Relaxed surfaces of TiSc2Al6 (I41/amd)

Miller indices refer to the conventional cell with roughly a = 5.3 Å, c = 22.4 Å. A slab's termination, or an adsorbate's site, needn't be the most stable one. Unless it was free, the lattice is the bulk crystal's, which may come from another functional.

A (103) slab (36 Al, 12 Sc and 6 Ti atoms, net moment 1.9 μB), relaxed in r2SCAN with the first 18 atoms held:
54
Lattice="5.2676 0 0 -2.6338 13.6978 0 0 0 26.2312" pbc="T T F"
Sc 0 3.088 11.795
Sc 2.634 7.595 11.753
Ti 0 12.191 11.774
Al 2.634 1.537 12.312
Al 0 6.087 12.312
Al 2.634 10.685 12.311
Ti 2.634 4.582 12.849
Sc 2.634 13.685 12.829
Sc 0 9.178 12.87
Al 0 4.58 14.448
Al 2.634 0.018 14.463
Al 1.327 2.311 14.47
Al 3.941 2.311 14.47
Al -1.317 6.867 14.463
Al 1.317 6.867 14.463
Al 2.634 9.155 14.478
Al -1.307 11.423 14.456
Al 1.307 11.423 14.456
Sc 0 6.184 7.598
Sc 2.634 10.558 7.594
Al 0 0.05 7.77
Ti 2.634 1.525 7.786
Al 2.634 4.555 7.769
Al 0 9.139 7.797
Sc 0 3.024 8.553
Sc 0 12.239 8.639
Ti 2.634 7.615 8.745
Al 2.634 3.076 10.146
Al 1.331 5.338 10.124
Al 3.936 5.338 10.124
Al 0 7.641 10.136
Al -1.303 9.91 10.139
Al 1.303 9.91 10.139
Al 2.634 12.193 10.11
Al 1.309 0.752 10.154
Al 3.959 0.752 10.154
Sc 2.634 4.565 16.015
Ti 0 9.149 15.998
Sc 0 0.049 16.051
Al 0 3.05 16.625
Al 2.634 7.64 16.633
Al 0 12.202 16.622
Ti 2.634 1.552 17.289
Sc 0 6.136 17.269
Sc 2.634 10.654 17.253
Al 0 1.526 18.718
Al 1.349 3.8 18.74
Al 3.918 3.8 18.74
Al -1.292 8.42 18.746
Al 1.292 8.42 18.746
Al 0 10.66 18.747
Al -1.321 13.004 18.732
Al 1.321 13.004 18.732
Al 2.634 6.079 18.766

A (101) slab (36 Al, 12 Sc and 6 Ti atoms, net moment 1.9 μB), relaxed in r2SCAN with the first 24 atoms held:
54
Lattice="5.2676 0 0 -2.6338 11.495 0 0 0 30.0605" pbc="T T F"
Al 0 4.251 11.716
Al -1.327 9.996 11.726
Al 1.327 9.996 11.726
Sc 0 1.177 12.356
Al 2.634 7.867 12.577
Sc 2.634 3.062 12.799
Al 1.327 5.738 13.429
Al 3.941 5.738 13.429
Al 0 11.483 13.439
Sc 0 8.508 14.081
Al 0 3.643 14.299
Ti 2.634 10.288 14.5
Al 1.317 1.516 15.141
Al 3.951 1.516 15.141
Al 2.634 7.263 15.141
Ti 2.634 4.239 15.782
Al 0 10.884 15.983
Sc 0 6.019 16.201
Al 0 3.044 16.844
Al -1.327 8.789 16.853
Al 1.327 8.789 16.853
Sc 2.634 11.465 17.483
Al 2.634 6.66 17.705
Sc 2.634 1.855 17.927
Al 2.634 9.451 7.631
Sc 2.634 4.281 7.921
Al 2.634 1.012 8.229
Al -1.319 7.039 8.21
Al 1.319 7.039 8.21
Sc 0 9.671 8.961
Al 0 4.932 9.111
Ti 0 0.032 9.483
Al 1.314 2.692 9.962
Al 3.954 2.692 9.962
Al 2.634 8.437 10.026
Ti 2.634 5.386 10.625
Al 2.634 0.603 10.838
Sc 0 7.236 11.101
Al 1.325 4.552 18.547
Al 3.943 4.552 18.547
Al 0 10.275 18.585
Sc 0 7.271 19.222
Al 0 2.434 19.429
Ti 2.634 9.164 19.64
Al 1.312 0.338 20.292
Al 3.956 0.338 20.292
Al 2.634 5.996 20.401
Ti 2.634 2.972 20.675
Al 0 9.659 21.154
Sc 0 4.813 21.271
Al 0 1.962 22.047
Al -1.327 7.61 22.024
Al 1.327 7.61 22.024
Sc 2.634 10.3 22.385

A (001) slab (24 Al, 8 Sc and 4 Ti atoms, net moment 1.4 μB), relaxed in r2SCAN with the first 14 atoms held:
36
Lattice="7.4495 0 0 0 7.4495 0 0 0 26.0892" pbc="T T F"
Sc 3.725 0 11.108
Sc 0 3.725 11.108
Al 6.518 0.931 12.076
Al 4.656 2.794 12.076
Al 2.794 4.656 12.076
Al 0.931 6.518 12.076
Sc 1.862 1.862 13.045
Sc 5.587 5.587 13.045
Al 4.663 0.938 13.953
Al 6.511 2.787 13.953
Al 0.938 4.663 13.953
Al 2.787 6.511 13.953
Ti 0 0 14.873
Ti 3.725 3.725 14.873
Sc 0 0 7.624
Al 2.726 0.79 8.249
Al 4.724 6.66 8.249
Al 0.791 2.727 8.254
Al 6.659 4.722 8.254
Ti 5.647 1.806 9.424
Ti 1.803 5.644 9.424
Al 2.801 2.797 10.074
Al 4.649 4.653 10.074
Al 0.94 0.938 10.215
Al 6.509 6.511 10.215
Al 0.927 2.789 15.799
Al 6.522 4.661 15.799
Al 2.761 0.957 15.861
Al 4.689 6.493 15.861
Sc 5.555 1.836 16.685
Sc 1.894 5.614 16.685
Al 0.764 1.018 17.747
Al 2.71 2.954 17.742
Al 4.739 4.495 17.742
Al 6.686 6.432 17.747
Sc 0 3.725 18.464

A (213) slab (60 Al, 20 Sc and 10 Ti atoms, net moment 1 μB), relaxed in r2SCAN with the first 27 atoms held:
90
Lattice="11.7788 0 0 -1.1779 11.7339 0 0 0 26.124" pbc="T T F"
Sc 3.534 0.384 11.082
Sc 7.067 4.227 11.103
Ti 10.601 8.173 11.092
Al -0.009 3.539 11.943
Al 3.542 7.471 11.927
Al 7.067 11.372 11.935
Ti 4.712 2.838 12.777
Sc 8.245 6.783 12.766
Sc 0 10.626 12.788
Al 7.652 1.958 13.046
Al 1.771 1.963 13.063
Al 9.432 3.891 13.058
Al -0.589 5.86 13.058
Al 5.3 5.86 13.058
Al 1.169 7.829 13.058
Al 2.949 9.762 13.07
Al 8.83 9.757 13.053
Al 4.712 11.727 13.058
Sc 10.601 1.094 13.328
Sc 2.356 4.936 13.35
Ti 5.889 8.882 13.339
Al 3.534 0.348 14.181
Al 7.058 4.248 14.189
Al 10.61 8.181 14.173
Ti 0 3.547 15.024
Sc 3.534 7.493 15.013
Sc 7.067 11.335 15.034
Al 9.478 2.078 7.578
Sc 5.804 5.404 8.347
Al 11.246 0.497 8.38
Al 2.818 4.607 8.442
Al 6.325 8.455 8.427
Sc 9.46 9.154 8.383
Al 5.277 0.44 8.546
Al 7.118 2.432 8.493
Al 8.899 4.38 8.505
Al 0.746 8.176 8.493
Al 2.535 10.165 8.503
Ti 2.386 1.389 8.602
Al 10.72 6.398 8.578
Sc -0.033 3.459 8.877
Sc 7.107 11.447 8.888
Ti 3.547 7.458 9.105
Al 4.68 2.845 9.537
Al 8.243 6.753 9.571
Al 0.051 10.595 9.552
Ti 9.444 2.109 10.648
Sc 1.193 6.055 10.552
Sc 4.733 9.903 10.588
Al 9.44 10.998 10.749
Al 0.574 1.214 10.775
Al 6.453 1.265 10.785
Al 2.369 3.203 10.778
Al 4.127 5.133 10.777
Al 10.01 5.164 10.789
Al 5.896 7.12 10.779
Al 1.75 9.045 10.792
Al 7.656 9.055 10.761
Al 8.855 2.68 15.319
Al 4.7 4.608 15.342
Al 0.575 6.57 15.317
Al 8.235 8.507 15.348
Al 4.151 10.452 15.326
Al 10.04 10.497 15.343
Al 1.187 0.705 15.373
Al 2.922 2.667 15.351
Al 6.482 6.567 15.353
Sc 5.864 1.826 15.462
Ti 1.161 9.61 15.461
Sc 9.407 5.668 15.565
Al 10.6 1.13 16.511
Al 2.31 4.991 16.499
Al 5.927 8.854 16.591
Ti 7.01 4.135 17.07
Sc 10.631 8.263 17.249
Sc 3.573 0.297 17.264
Al -0.128 5.354 17.546
Ti 8.227 10.344 17.506
Al 8.233 1.484 17.628
Al 9.922 3.548 17.564
Al 1.692 7.347 17.597
Al 3.468 9.248 17.564
Al 5.323 11.239 17.612
Sc 1.095 2.576 17.743
Al 4.101 3.371 17.696
Al 7.778 7.074 17.684
Al -0.621 11.231 17.73
Sc 4.785 6.346 17.767
Al 5.88 1.846 18.519
Al 1.143 9.65 18.532

A (105) slab (48 Al, 16 Sc and 8 Ti atoms, net moment 3 μB), relaxed in r2SCAN with the first 26 atoms held:
72
Lattice="5.2676 0 0 -2.6338 17.2807 0 0 0 28.1602" pbc="T T F"
Al 0 13.682 11.599
Ti 0 8.86 12.025
Al 2.634 7.269 12.171
Al -1.307 15.901 12.177
Al 1.307 15.901 12.177
Sc 0 5.669 12.337
Al 0 0.823 12.72
Sc 2.634 13.306 13.19
Al 1.317 3.035 13.304
Al 3.951 3.035 13.304
Al 0 11.675 13.304
Sc 2.634 10.044 13.419
Al 2.634 5.246 13.889
Sc 2.634 0.4 14.272
Al 1.307 7.449 14.432
Al 3.961 7.449 14.432
Al 2.634 16.082 14.438
Ti 0 14.49 14.583
Al 0 9.668 15.01
Ti 0 4.846 15.436
Al 2.634 3.254 15.581
Al -1.307 11.887 15.588
Al 1.307 11.887 15.588
Sc 0 1.655 15.748
Al 2.634 14.089 16.131
Sc 2.634 9.292 16.6
Al 0 6.95 7.467
Sc 2.634 8.35 7.582
Al -1.315 15.231 7.639
Al 1.315 15.23 7.639
Ti 2.634 5.356 8.065
Al 2.634 0.345 8.158
Al 2.634 11.386 8.503
Al 1.358 2.567 8.713
Al 3.909 2.567 8.713
Ti 0 12.914 8.865
Sc 0 9.709 8.981
Al 0 4.827 9.157
Sc 0 0.055 9.622
Al 1.295 7.064 9.891
Al 3.972 7.064 9.891
Al 0 15.708 9.883
Sc 2.634 14.02 10.027
Al 2.634 9.284 10.438
Sc 2.634 4.408 10.819
Al 0 2.797 10.975
Al -1.32 11.459 10.992
Al 1.32 11.459 10.992
Ti 2.634 1.2 11.241
Al 0 7.659 16.751
Al -1.308 16.287 16.762
Al 1.308 16.287 16.762
Sc 2.634 6.029 16.873
Al 2.634 1.224 17.271
Sc 0 13.668 17.62
Al 1.302 3.454 17.867
Al 3.965 3.454 17.867
Al 2.634 12.061 17.851
Ti 0 10.438 18.127
Al 0 5.642 18.527
Ti 0 0.896 18.63
Al 1.342 7.9 19.022
Al 3.925 7.9 19.022
Sc 2.634 14.902 19.193
Al 0 16.552 19.185
Al 2.634 10.09 19.527
Sc 2.634 5.168 19.945
Sc 2.634 2.014 20.103
Al -1.293 12.299 20.094
Al 1.293 12.298 20.094
Al 0 3.456 20.272
Al 0 14.452 20.619

A (107) slab (48 Al, 16 Sc and 8 Ti atoms, net moment 0.3 μB), relaxed in r2SCAN with the first 28 atoms held:
72
Lattice="5.2676 0 0 -2.6338 21.5664 0 0 0 25.537" pbc="T T F"
Al 0 7.417 10.767
Al -1.307 18.191 10.772
Al 1.307 18.191 10.772
Sc 0 12.262 11.156
Al 2.634 13.868 11.244
Ti 0 15.463 11.353
Al 1.317 9.508 11.694
Al 3.951 9.508 11.694
Al 0 20.291 11.694
Ti 2.634 3.554 12.036
Al 0 5.148 12.144
Sc 2.634 6.754 12.233
Al 1.327 0.825 12.616
Al 3.941 0.825 12.616
Al 2.634 11.6 12.621
Sc 2.634 16.411 12.916
Al 0 18.04 13.061
Sc 2.634 19.668 13.205
Al 0 2.913 13.5
Al -1.307 13.688 13.505
Al 1.307 13.688 13.505
Sc 0 7.759 13.889
Al 2.634 9.365 13.977
Ti 0 10.959 14.086
Al 1.317 5.005 14.427
Al 3.951 5.005 14.427
Al 0 15.788 14.427
Ti 0 20.617 14.769
Sc 0 3.893 7.522
Al 2.634 5.638 7.469
Sc 0 7.055 7.874
Al 1.294 0.9 7.99
Al 3.974 0.9 7.99
Al 0 11.929 8.119
Al 2.634 18.603 8.381
Sc 0 16.859 8.516
Al 2.634 3.177 8.796
Ti 0 19.962 8.884
Al -1.286 13.997 8.953
Al 1.286 13.997 8.953
Al 0 9.636 9.23
Ti 2.634 7.935 9.517
Sc 2.634 11.274 9.451
Al 1.333 5.267 9.845
Al 3.934 5.267 9.845
Al 2.634 16.129 9.775
Sc 2.634 20.899 10.232
Al 2.634 1.004 10.295
Sc 0 2.601 10.421
Al 0 0.601 14.899
Sc 2.634 2.252 14.885
Al -1.321 17.886 15.363
Al 1.321 17.886 15.363
Al 2.634 7.121 15.464
Sc 2.634 11.863 15.805
Al 0 13.508 15.799
Sc 2.634 15.172 15.884
Al 1.276 9.252 16.277
Al 3.992 9.252 16.277
Al 2.634 19.94 16.376
Ti 0 6.477 16.462
Sc 0 3.241 16.629
Al 2.634 4.873 16.847
Al 1.35 0.519 17.168
Al 3.917 0.519 17.168
Al 0 11.353 17.205
Ti 0 16.134 17.225
Sc 0 19.219 17.617
Al 2.634 17.443 17.752
Al 2.634 2.607 17.943
Al -1.315 13.652 18.087
Al 1.315 13.652 18.087

A (116) slab (48 Al, 16 Sc and 8 Ti atoms, net moment 1.7 μB), relaxed in r2SCAN:
72
Lattice="7.4495 0 0 0 15.8134 0 0 0 25.4422" pbc="T T F"
Al 3.204 5.281 7.519
Al 6.169 13.176 7.514
Al 6.191 2.746 7.551
Al 0.925 3.989 8.508
Al 0.975 6.614 8.634
Al 0.918 11.86 8.631
Al 0.908 14.493 8.625
Al 0.879 1.337 8.726
Sc 5.656 0.002 8.763
Sc 3.659 7.825 8.847
Al 0.929 9.243 8.805
Sc 3.667 2.712 8.869
Sc 5.712 10.637 8.918
Ti 5.591 5.167 9.011
Ti 3.771 13.175 9.052
Al 6.472 7.872 9.907
Al 2.834 10.569 9.936
Al 2.829 15.807 9.873
Al 6.602 2.672 10.14
Al 2.756 5.261 10.083
Al 6.569 13.194 10.093
Sc 1.881 13.154 11.333
Sc 0.002 0.04 11.446
Al 4.66 1.325 11.39
Ti 1.881 2.648 11.413
Al 4.651 3.952 11.439
Sc 0.011 5.266 11.371
Al 4.657 6.593 11.408
Al 4.668 9.224 11.389
Ti 7.432 10.527 11.43
Al 4.68 11.861 11.426
Al 4.673 14.519 11.409
Sc 1.875 7.959 11.454
Al 2.769 0.034 12.645
Al 2.794 5.271 12.715
Al 6.516 7.925 12.719
Al 2.791 10.542 12.723
Al 6.519 13.196 12.727
Al 6.494 2.62 12.797
Ti 5.606 0.005 14.029
Sc 3.727 2.613 13.996
Al 0.949 3.948 14.033
Al 0.955 6.605 14.016
Ti 3.707 7.939 14.013
Sc 5.599 10.508 13.988
Al 0.932 11.873 14.034
Al 0.926 14.514 14.004
Al 0.935 1.328 14.052
Sc 5.606 5.312 14.11
Al 0.943 9.243 14.054
Sc 3.736 13.201 14.072
Al 2.844 5.273 15.349
Al 2.877 15.795 15.302
Al 6.481 13.205 15.36
Al 6.559 7.897 15.506
Al 2.747 10.595 15.535
Al 6.554 2.66 15.569
Ti 0.046 5.291 16.391
Ti 1.866 13.3 16.431
Sc 1.987 7.829 16.525
Al 4.654 9.224 16.638
Sc 7.384 10.642 16.596
Sc 7.392 15.755 16.573
Al 4.604 1.316 16.716
Sc 1.931 2.651 16.68
Al 4.633 3.973 16.818
Al 4.643 6.606 16.811
Al 4.7 11.852 16.808
Al 4.65 14.477 16.934
Al 2.444 5.29 17.928
Al 6.929 13.186 17.923
Al 2.467 15.721 17.891

A (100) slab (48 Al, 16 Sc and 8 Ti atoms, net moment 0.4 μB), relaxed in r2SCAN:
72
Lattice="5.2676 0 0 0 22.3783 0 0 0 25.4548" pbc="T T F"
Al 2.634 1.183 7.501
Al 2.634 8.778 7.627
Al 2.634 16.01 7.566
Al 1.322 13.945 8.723
Al 3.946 13.945 8.723
Al 1.309 21.484 8.712
Al 3.958 21.484 8.712
Sc 0 1.733 8.817
Sc 2.634 3.786 8.834
Al 1.316 6.64 8.77
Al 3.951 6.64 8.77
Sc 2.634 18.541 8.785
Sc 0 9.318 8.882
Ti 0 16.532 8.989
Ti 2.634 11.162 9.137
Al 0 19.448 9.779
Al 0 4.649 9.864
Al 0 12.056 9.958
Al 2.634 0.88 10.104
Al 2.634 8.359 10.235
Al 2.634 15.748 10.157
Sc 2.634 20.498 11.307
Ti 0 0.036 11.401
Al 1.313 2.796 11.358
Al 3.955 2.796 11.358
Ti 2.634 5.535 11.355
Al 1.31 17.683 11.386
Al 3.957 17.683 11.386
Sc 0 7.416 11.499
Al 1.319 10.246 11.519
Al 3.948 10.246 11.519
Sc 2.634 12.979 11.453
Sc 0 14.936 11.485
Al 0 19.63 12.548
Al 0 4.698 12.62
Al 2.634 0.954 12.717
Al 0 12.143 12.738
Al 2.634 15.887 12.835
Al 2.634 8.441 12.907
Al 1.315 21.435 13.936
Al 3.953 21.435 13.936
Sc 0 1.79 14.001
Sc 2.634 3.747 13.97
Sc 2.634 18.605 13.956
Al 1.323 6.494 14.069
Al 3.944 6.494 14.069
Sc 0 9.309 14.148
Ti 2.634 11.225 14.054
Al 1.321 13.985 14.097
Al 3.947 13.985 14.097
Ti 0 16.724 14.1
Al 0 19.548 15.22
Al 0 4.559 15.298
Al 0 12.069 15.351
Al 2.634 0.867 15.497
Al 2.634 15.838 15.591
Al 2.634 8.259 15.676
Ti 0 22.352 16.318
Ti 2.634 5.343 16.466
Sc 2.634 12.922 16.638
Sc 0 14.975 16.621
Sc 2.634 20.507 16.573
Al 1.312 2.756 16.732
Al 3.956 2.756 16.732
Sc 0 7.352 16.67
Al 1.324 10.295 16.743
Al 3.943 10.295 16.743
Al 1.318 17.829 16.685
Al 3.95 17.829 16.685
Al 0 19.967 17.828
Al 0 4.821 17.889
Al 0 12.372 17.954

A (112) slab (36 Al, 12 Sc and 6 Ti atoms, net moment 0.8 μB), relaxed in r2SCAN:
54
Lattice="7.4495 0 0 0 11.7929 0 0 0 25.5023" pbc="T T F"
Al 1.004 9.515 7.572
Al 2.625 11.337 7.973
Sc 1.794 2.362 8.139
Al 3.178 5.251 8.064
Sc 3.688 8.218 8.118
Al 4.591 1.267 8.549
Al 1.001 7.075 8.483
Al 6.459 2.938 9.063
Al 6.512 8.786 9.1
Ti 5.639 5.989 9.441
Ti 0.003 11.746 9.355
Al 0.929 4.743 9.678
Al 4.647 10.659 9.709
Al 2.77 0.603 10.377
Sc 3.69 3.58 10.419
Al 2.799 6.483 10.374
Sc 1.904 9.494 10.48
Al 0.891 2.372 10.935
Al 4.64 8.288 10.965
Sc 5.568 1.129 11.547
Al 6.512 4.146 11.513
Al 6.495 10.042 11.528
Sc 7.444 7.029 11.56
Al 0.92 0.008 12.156
Al 4.652 5.905 12.18
Al 2.772 1.788 12.744
Ti 1.858 4.72 12.751
Al 2.772 7.652 12.758
Ti 3.704 10.616 12.751
Al 4.652 3.534 13.322
Al 0.92 9.432 13.346
Sc 7.444 2.41 13.942
Al 6.512 5.294 13.989
Sc 5.568 8.311 13.956
Al 6.495 11.191 13.974
Al 4.64 1.152 14.537
Al 0.891 7.068 14.568
Sc 1.904 11.739 15.022
Al 2.799 2.957 15.129
Sc 3.69 5.86 15.083
Al 2.77 8.837 15.125
Al 0.929 4.697 15.824
Al 4.647 10.574 15.793
Ti 5.639 3.451 16.061
Ti 0.003 9.487 16.148
Al 6.512 0.654 16.403
Al 6.459 6.502 16.44
Al 1.001 2.365 17.019
Al 4.591 8.173 16.954
Sc 3.688 1.222 17.384
Al 3.178 4.188 17.439
Sc 1.794 7.078 17.364
Al 2.625 9.896 17.53
Al 1.004 11.718 17.93

A (102) slab (60 Al, 20 Sc and 10 Ti atoms, net moment 1.9 μB), relaxed in r2SCAN with the first 34 atoms held:
90
Lattice="5.2676 0 0 0 24.7342 0 0 0 26.797" pbc="T T F"
Al 0 2.543 11.432
Sc 2.634 11.778 11.403
Al 2.634 14.918 11.415
Sc 2.634 17.962 11.403
Al 1.317 0.287 11.815
Al 3.951 0.287 11.815
Sc 0 7.347 12.228
Al 0 10.391 12.216
Sc 0 13.531 12.228
Al 2.634 22.766 12.198
Al 1.307 20.536 12.615
Al 3.961 20.536 12.615
Ti 2.634 2.818 13.007
Al 2.634 5.91 13.007
Ti 2.634 9.002 13.007
Al 0 18.277 13.007
Al 1.307 16.017 13.398
Al 3.961 16.017 13.398
Al 0 1.429 13.797
Sc 0 4.473 13.786
Al 2.634 13.788 13.815
Sc 0 23.023 13.786
Al 1.317 11.532 14.198
Al 3.951 11.532 14.198
Sc 2.634 0.042 14.611
Al 0 9.277 14.581
Sc 2.634 18.592 14.611
Al 2.634 21.636 14.599
Al 1.327 7.048 14.998
Al 3.941 7.048 14.998
Al 2.634 4.788 15.39
Ti 0 14.063 15.39
Al 0 17.155 15.39
Ti 0 20.247 15.39
Al 0 12.529 7.353
Sc 0 9.641 7.58
Sc 0 15.654 7.676
Al 1.292 22.788 7.84
Al 3.976 22.788 7.84
Al 2.634 8.093 8.015
Al 0 20.592 8.298
Ti 2.634 11.217 8.464
Ti 2.634 5.114 8.56
Al 1.319 18.246 8.623
Al 3.949 18.246 8.623
Al 0 3.661 8.814
Al 2.634 16.045 8.995
Sc 0 0.492 9.13
Sc 0 6.71 9.055
Al 1.313 13.744 9.409
Al 3.954 13.744 9.409
Sc 2.634 20.806 9.708
Al 2.634 23.974 9.725
Al 0 11.526 9.833
Sc 2.634 2.338 9.933
Al 1.332 9.257 10.209
Al 3.936 9.257 10.209
Ti 0 16.264 10.543
Al 2.634 7.039 10.614
Al 0 19.383 10.611
Ti 0 22.536 10.72
Al 1.308 4.765 11.026
Al 3.959 4.765 11.026
Al 1.329 2.569 15.808
Al 3.939 2.569 15.808
Sc 2.634 9.521 16.116
Al 0 0.299 16.184
Al 2.634 12.657 16.222
Sc 2.634 15.744 16.332
Al 1.314 22.809 16.602
Al 3.954 22.809 16.602
Sc 0 5.077 16.95
Al 0 8.166 16.966
Al 2.634 20.505 17.012
Sc 0 11.276 17.116
Al 1.318 18.31 17.388
Al 3.95 18.31 17.388
Ti 2.634 0.611 17.556
Ti 2.634 6.83 17.683
Al 0 15.965 17.738
Al 2.634 3.738 17.99
Al 1.296 13.767 18.19
Al 3.971 13.767 18.19
Sc 0 20.893 18.316
Sc 0 2.189 18.449
Al 2.634 11.426 18.595
Al 0 24.019 18.657
Al 1.343 9.135 18.963
Al 3.924 9.135 18.963
Al 0 6.786 19.178

A (211) slab (60 Al, 20 Sc and 10 Ti atoms, net moment 0.9 μB), relaxed in r2SCAN with the first 32 atoms held:
90
Lattice="11.7788 0 0 3.5336 11.251 0 0 0 26.3219" pbc="T T F"
Al 7.067 8.901 11.066
Ti 2.356 0.493 11.358
Al 8.83 10.829 11.446
Al 12.965 5.203 11.45
Sc 11.779 9.926 11.55
Al 14.728 10.83 11.463
Al 7.076 1.469 11.843
Sc 5.889 4.362 12.136
Al 2.945 3.398 12.237
Al 8.834 3.398 12.237
Al 4.712 9.024 12.237
Sc 11.779 2.435 12.338
Al 10.592 5.328 12.631
Sc 9.423 8.122 12.924
Al 4.703 1.593 13.024
Al 6.474 7.218 13.011
Al 12.372 7.219 13.028
Ti 3.534 6.304 13.116
Al 14.135 9.147 13.408
Ti 9.423 0.74 13.701
Al 8.254 5.45 13.793
Al 4.118 11.075 13.789
Al 10.016 11.077 13.806
Sc 7.067 10.172 13.893
Al 2.365 1.716 14.186
Sc 12.957 4.608 14.478
Al 4.123 3.645 14.58
Al 10.012 3.645 14.58
Al 11.779 9.271 14.58
Sc 7.067 2.682 14.681
Al 5.881 5.574 14.973
Sc 4.712 8.369 15.267
Al 12.318 3.288 7.527
Al 6.43 2.547 7.589
Sc 3.467 3.925 7.556
Al 14.146 8.402 7.67
Sc 9.365 1.921 7.772
Al 8.314 4.698 7.857
Al 2.432 1.221 8.238
Al 4.17 6.782 8.206
Al 10.06 6.509 8.307
Sc 7.156 7.538 8.334
Al 11.777 8.57 8.615
Ti 13.028 5.891 8.658
Al 5.93 4.889 9.018
Al 13.493 10.54 9.019
Al 7.589 10.597 8.985
Ti 7.141 0.228 9.249
Sc 4.692 9.703 9.207
Al 11.822 1.264 9.426
Sc 10.616 4.06 9.825
Al 9.422 8.763 9.785
Al 7.674 3.143 9.882
Al 1.787 3.16 9.881
Sc 4.721 2.199 9.984
Al 3.555 5.1 10.273
Al 5.332 6.978 10.635
Al 11.16 6.964 10.65
Al 9.438 1.344 10.678
Sc 14.159 7.857 10.667
Ti 8.225 6.105 10.789
Al 11.748 1.854 15.334
Ti 10.588 6.569 15.347
Al 7.684 7.472 15.403
Al 13.543 7.477 15.376
Al 9.403 9.372 15.801
Ti 4.682 0.9 15.953
Al 1.786 0.075 16.143
Al 7.629 0.053 16.158
Al 3.532 5.713 16.186
Sc 14.108 10.448 16.184
Al 9.4 1.935 16.585
Sc 8.272 4.848 16.823
Sc 2.364 2.95 17.014
Al 11.213 3.865 17.048
Al 7.022 9.559 17.036
Al 5.333 3.919 17.06
Al 12.891 5.867 17.355
Ti 5.845 6.935 17.467
Sc 11.72 8.571 17.554
Al 2.95 7.802 17.736
Al 7.022 2.019 17.773
Al 8.755 7.693 17.887
Ti 11.735 1.12 18.041
Al 4.564 9.715 18.146
Al 10.531 5.994 18.331
Al 8.906 0.068 18.511
Sc 9.402 10.698 18.488
Al 2.719 0.473 18.595
Al 4.642 2.064 18.73
